Relaxed point defects in SrRu2O6 (P-31m)

Each is one defect in a periodic cell, named by the atoms that it adds and removes. Nearby atoms may have rearranged, and its site needn't be the most stable one. Unless it was free, the lattice is the bulk crystal's, which may come from another functional.

One interstitial H atom (HO36Ru12Sr6, net moment 1 μB), relaxed in r2SCAN with the lattice free:
55
Lattice="7.8276 4.5253 0.0057 7.8432 -4.5523 -0.016 -10.4714 18.1479 -10.3953" pbc="T T T"
Sr 5.166 18.114 -10.399
Sr -0.126 18.243 -10.394
H 1.291 15.724 -9.886
O 1.561 15.274 -9.061
O -3.662 15.366 -8.879
O -1.047 16.409 -8.889
O -3.261 18.158 -8.863
O 1.926 18.193 -8.895
O -0.74 13.599 -8.825
O -6.291 16.447 -8.839
O 4.205 16.446 -8.809
O -1.047 19.894 -8.817
Ru -2.666 10.598 -7.773
Ru -0.054 12.095 -7.789
Ru 5.171 12.108 -7.831
Ru -5.259 12.157 -7.831
Ru -5.283 15.132 -7.811
Ru -0.113 15.112 -7.794
O -2.006 9.062 -6.766
O 3.171 9.091 -6.752
O -4.278 10.751 -6.781
O 6.171 10.775 -6.762
O 3.572 11.884 -6.772
O 0.622 13.638 -6.796
O 0.921 16.431 -6.85
O 0.947 10.803 -6.746
O -1.656 11.89 -6.713
Sr -0.003 9.031 -5.23
Sr 5.151 9.048 -5.208
Sr 2.583 13.594 -5.211
O 1.589 6.242 -3.652
O 6.829 6.199 -3.682
O 4.202 7.302 -3.659
O 7.184 9.031 -3.668
O 4.545 4.466 -3.626
O -1.03 7.331 -3.621
O 9.474 7.313 -3.626
O 1.96 9.054 -3.614
O 4.209 10.748 -3.587
Ru 2.604 1.471 -2.567
Ru 5.204 2.975 -2.567
Ru -0.029 6.014 -2.603
Ru 5.203 5.991 -2.633
Ru 2.59 7.528 -2.591
Ru 7.821 7.508 -2.638
O 8.433 -0.062 -1.586
O 0.962 1.684 -1.568
O 11.442 1.676 -1.575
O 5.841 4.5 -1.562
O 6.207 7.28 -1.594
O 3.234 -0.053 -1.539
O 6.206 1.666 -1.541
O 8.817 2.745 -1.55
O 3.601 2.745 -1.44
Sr 5.31 -0.194 -0.036

One Ru vacancy (O48Ru15Sr8, net moment 1.6 μB), relaxed in r2SCAN:
71
Lattice="5.2158 -9.034 0 -10.4315 0 0 0 0 -10.5094" pbc="T T T"
O 3.956 -7.351 -9.168
O -3.435 -6.449 -9.168
O -5.737 -4.267 -9.168
O -3.291 -9.027 -8.892
O -0.96 -7.34 -8.883
O 1.652 -6.188 -8.892
O -0.607 -4.532 -8.928
O -3.577 -2.854 -8.892
O -8.811 -2.777 -8.928
O -6.203 -1.678 -8.883
O -1.013 -1.725 -8.928
O -3.269 -0.016 -8.883
Ru -2.792 -7.422 -7.882
Ru 2.792 -7.422 -7.882
Ru 0 -6.09 -7.882
Ru -5.216 -3.224 -7.882
Ru 0 -3.011 -7.882
Ru -7.765 -1.472 -7.882
Ru -2.666 -1.472 -7.882
O 3.291 -9.027 -6.872
O 0.96 -7.34 -6.881
O -1.652 -6.188 -6.872
O -6.855 -2.854 -6.872
O -4.228 -1.678 -6.881
O -7.163 -0.016 -6.881
O 0.607 -4.532 -6.836
O -1.62 -2.777 -6.836
O -9.419 -1.725 -6.836
O -3.956 -7.351 -6.596
O 3.435 -6.449 -6.596
O -4.695 -4.267 -6.596
Sr -7.828 -4.49 -5.249
Sr -2.583 -4.527 -5.249
Sr -5.216 0 -5.247
Sr -0.021 -0.017 -5.249
O -0.989 -7.32 -3.683
O 4.232 -7.332 -3.667
O -3.59 -6.22 -3.667
O 1.616 -6.232 -3.683
O -5.857 -4.516 -3.667
O -0.628 -4.517 -3.678
O -3.598 -2.801 -3.683
O 1.618 -2.803 -3.678
O -6.205 -1.713 -3.683
O -0.99 -1.714 -3.678
O -8.45 -0.001 -3.683
O -3.238 -0.001 -3.683
Ru -2.61 -7.527 -2.627
Ru 2.61 -7.527 -2.627
Ru -5.216 -6.023 -2.627
Ru 0 -6.025 -2.627
Ru -5.216 -3.013 -2.627
Ru 0 -3.011 -2.627
Ru -7.821 -1.504 -2.627
Ru -2.61 -1.504 -2.627
O -4.232 -7.332 -1.587
O 0.989 -7.32 -1.572
O -1.616 -6.232 -1.571
O 3.59 -6.22 -1.587
O -4.574 -4.516 -1.587
O 0.628 -4.517 -1.577
O -6.834 -2.801 -1.571
O -1.618 -2.803 -1.577
O -4.226 -1.713 -1.572
O 0.99 -1.714 -1.577
O -7.194 -0.001 -1.572
O -1.981 -0.001 -1.571
Sr -2.604 -4.49 -0.006
Sr 2.583 -4.527 -0.006
Sr -10.41 -0.017 -0.006
Sr -5.216 0 -0.008

One interstitial He atom (HeO36Ru12Sr6), relaxed in r2SCAN with the lattice free:
55
Lattice="0 9.0257 0.0001 7.8165 -4.5128 0 -10.422 18.0514 -10.5986" pbc="T T T"
O -3.583 15.265 -9.072
O -6.213 16.339 -9.072
O -5.829 22.55 -9.072
O -8.456 18.062 -9.024
O -3.217 18.057 -9.049
O -6.199 19.746 -9.024
O -3.594 20.837 -9.049
O -8.786 20.859 -9.024
O -8.814 24.286 -9.049
Ru -5.208 15.043 -8.036
Ru -7.818 16.547 -7.993
Ru -2.601 16.55 -7.993
Ru -7.814 19.555 -7.968
Ru -2.603 19.555 -7.981
Ru -5.206 21.056 -7.993
O -4.54 13.543 -6.987
O -6.841 15.214 -6.987
O -4.243 16.371 -6.987
O 0.998 7.323 -6.921
O -1.974 9.024 -6.926
O -4.221 10.738 -6.926
O -1.613 11.827 -6.926
O 0.636 13.528 -6.921
O -1.626 15.251 -6.921
Sr -0.011 9.018 -5.321
Sr -2.589 13.53 -5.321
He -5.208 15.043 -5.321
Sr -5.208 18.067 -5.321
O 1.621 6.225 -3.717
O -0.987 7.314 -3.717
O -3.236 9.015 -3.722
O 1.94 9.03 -3.655
O -0.974 10.738 -3.722
O -3.598 11.836 -3.722
O 1.643 11.858 -3.655
O -0.626 13.537 -3.717
O -3.575 15.214 -3.655
Ru 0.003 6.017 -2.661
Ru -2.603 10.53 -2.674
Ru 2.608 1.504 -2.606
Ru 0.001 3.012 -2.65
Ru -2.599 7.521 -2.65
Ru 2.606 7.518 -2.65
O 6.186 -1.706 -1.618
O 3.228 -0.015 -1.57
O 0.983 1.726 -1.57
O 6.214 1.721 -1.594
O 3.613 2.8 -1.57
O 0.617 4.518 -1.594
O 5.856 4.523 -1.618
O 3.599 6.207 -1.618
O 0.994 7.298 -1.594
Sr 5.228 0.008 -0.022
Sr 2.593 4.521 -0.022
Sr 0.003 9.008 -0.022
